Relaxed structures from a DFT study of the aqueous cleavage of the Si-N bond of Si(NH2)2(OH)-N(SiH3)2 (a cluster model of silicon nitride) by HF2⁻; 3 further explicit waters

They can include metastable forms and fragments. Learned potentials proposed many of the starting structures.

The reactants' complex (2 F, 18 H, 3 N, 4 O and 3 Si atoms, charge -1, singlet), relaxed in B3LYP-D4 in a continuum of water:
30
pbc="F F F"
N -0.236 0.12 0.903
Si 0.762 0.51 -0.57
N 2.317 0.036 -0.091
O 0.014 -0.188 -1.817
N 0.753 2.202 -0.859
Si 1.816 3.225 0.084
Si -0.328 2.839 -2.08
F -1.359 -2.216 -1.604
F 0.459 -2.083 2.114
O 0.468 -3.515 -0.136
O -2.042 -2.604 2.586
O -2.797 -1.122 0.323
H -0.232 0.883 1.59
H -1.232 -0.085 0.673
H 2.466 -0.823 0.435
H 3.126 0.255 -0.67
H -0.55 -1.048 -1.745
H 3.226 3.124 -0.366
H 1.372 4.63 -0.065
H 1.749 2.841 1.515
H -0.286 4.318 -1.997
H -1.719 2.383 -1.846
H 0.08 2.435 -3.447
H 0.105 -0.758 1.419
H 0.49 -3 0.706
H -0.22 -3.065 -0.683
H -2.175 -3.559 2.493
H -1.063 -2.461 2.448
H -2.329 -1.585 -0.42
H -2.632 -1.69 1.109

The products' complex (2 F, 18 H, 3 N, 4 O and 3 Si atoms, charge -1, singlet), relaxed in B3LYP-D4 in a continuum of water:
30
pbc="F F F"
N -1.871 -0.042 -0.309
Si -0.626 -0.543 -1.778
N -1.981 -0.616 -2.833
O -0.206 -1.843 -0.773
N 1.667 -0.891 1.323
Si 2.977 0.036 0.66
Si 1.734 -1.95 2.695
F 0.423 -1.098 -3.018
F -0.359 2.754 0.076
O -0.315 1.176 2.159
O -2.809 2.824 -0.709
O 0.286 0.827 -1.557
H -1.393 0.108 0.588
H -0.302 1.824 1.404
H -2.798 3.041 -1.653
H -2.917 -0.298 -2.604
H 0.385 0.528 1.938
H 3.383 -0.472 -0.675
H 4.125 -0.082 1.594
H 2.633 1.472 0.525
H 2.482 -1.272 3.781
H 2.408 -3.248 2.415
H 0.35 -2.244 3.141
H -2.566 -0.776 -0.152
H 0.972 -1.188 0.618
H -1.869 -0.81 -3.823
H -1.852 2.878 -0.419
H -2.384 0.831 -0.503
H 0.406 -2.459 -1.2
H 0.016 1.533 -0.911

An intermediate (2 F, 18 H, 3 N, 4 O and 3 Si atoms, charge -1, singlet), relaxed in B3LYP-D4 in a continuum of water:
30
pbc="F F F"
N 0.562 -1.097 2.117
Si 0.057 0.031 0.5
N -1.313 0.56 1.418
O 0.178 -1.389 -0.334
N 1.586 0.906 0.641
Si 2.96 0.299 -0.218
Si 1.604 2.358 1.58
F -0.626 -1.769 -2.759
F -0.514 0.935 -0.854
O -3.383 -1.352 0.588
O -3.123 -1.541 -2.186
O 0.061 0.619 -3.567
H -0.159 -1.785 2.356
H -3.276 -1.4 -0.39
H -3.424 -0.722 -2.606
H -1.355 0.481 2.431
H -0.129 -1.446 -1.283
H 3.353 -1.054 0.262
H 2.706 0.189 -1.677
H 4.108 1.216 -0.01
H 0.636 3.366 1.072
H 2.963 2.952 1.545
H 1.246 2.091 3
H 0.742 -0.546 2.961
H -2.685 -0.724 0.883
H -1.819 1.382 1.099
H -2.155 -1.622 -2.439
H 1.415 -1.628 1.927
H -0.183 -0.326 -3.376
H -0.034 1.017 -2.683

An intermediate (2 F, 18 H, 3 N, 4 O and 3 Si atoms, charge -1, singlet), relaxed in B3LYP-D4 in a continuum of water:
30
pbc="F F F"
N -2.088 -0.578 -1.318
Si -0.843 0.225 -0.443
N -0.601 -1.679 0.533
O 0.755 0.189 -0.715
N -1.296 0.883 1.146
Si -2.955 0.787 1.606
Si -0.073 1.639 2.098
F -1.159 1.687 -1.301
F 3.433 -2.501 -1.506
O 2.136 2.332 -1.344
O 1.622 -1.328 -2.513
O 2.692 -0.923 0.774
H 1.235 -0.674 -1.782
H 1.987 2.966 -0.628
H 2.646 -1.982 -1.981
H 0.11 -1.593 1.261
H 1.569 1.536 -1.093
H -3.86 1.478 0.649
H -3.428 -0.62 1.711
H -3.133 1.422 2.937
H 0.951 0.674 2.58
H -0.693 2.269 3.291
H 0.653 2.699 1.347
H -2.309 -1.565 -1.262
H -0.267 -2.4 -0.112
H -1.445 -2.044 0.982
H 1.927 -0.773 -3.247
H -2.59 -0.105 -2.062
H 1.944 -0.492 0.274
H 3.08 -1.531 0.12

An intermediate (2 F, 18 H, 3 N, 4 O and 3 Si atoms, charge -1, singlet), relaxed in B3LYP-D4 in a continuum of water:
30
pbc="F F F"
N 0.143 0.273 1.923
Si 0.9 -0.261 0.489
N 2.345 -1.108 1.549
O 0.587 -1.584 -0.351
N -0.399 0.808 -0.656
Si -0.21 2.582 -0.646
Si -0.349 0.063 -2.29
F 2.088 0.731 -0.121
F -2.903 0.112 0.099
O -1.953 -2.372 0.258
O -2.734 1.66 2.14
O 2.479 -2.81 -1.667
H -2.825 2.564 1.805
H -1.01 -2.158 0.029
H -1.366 0.568 -0.299
H 2.847 -0.47 2.175
H -2.391 -1.486 0.223
H 0.218 3.042 0.69
H -1.51 3.201 -0.995
H 0.798 2.944 -1.667
H 1.037 -0.164 -2.738
H -1.216 -1.121 -2.393
H -0.923 1.102 -3.196
H 0.45 -0.02 2.846
H 1.994 -1.88 2.125
H 3.043 -1.515 0.92
H -2.853 1.073 1.336
H -0.747 0.764 1.963
H 2.712 -2.209 -2.389
H 1.75 -2.326 -1.16
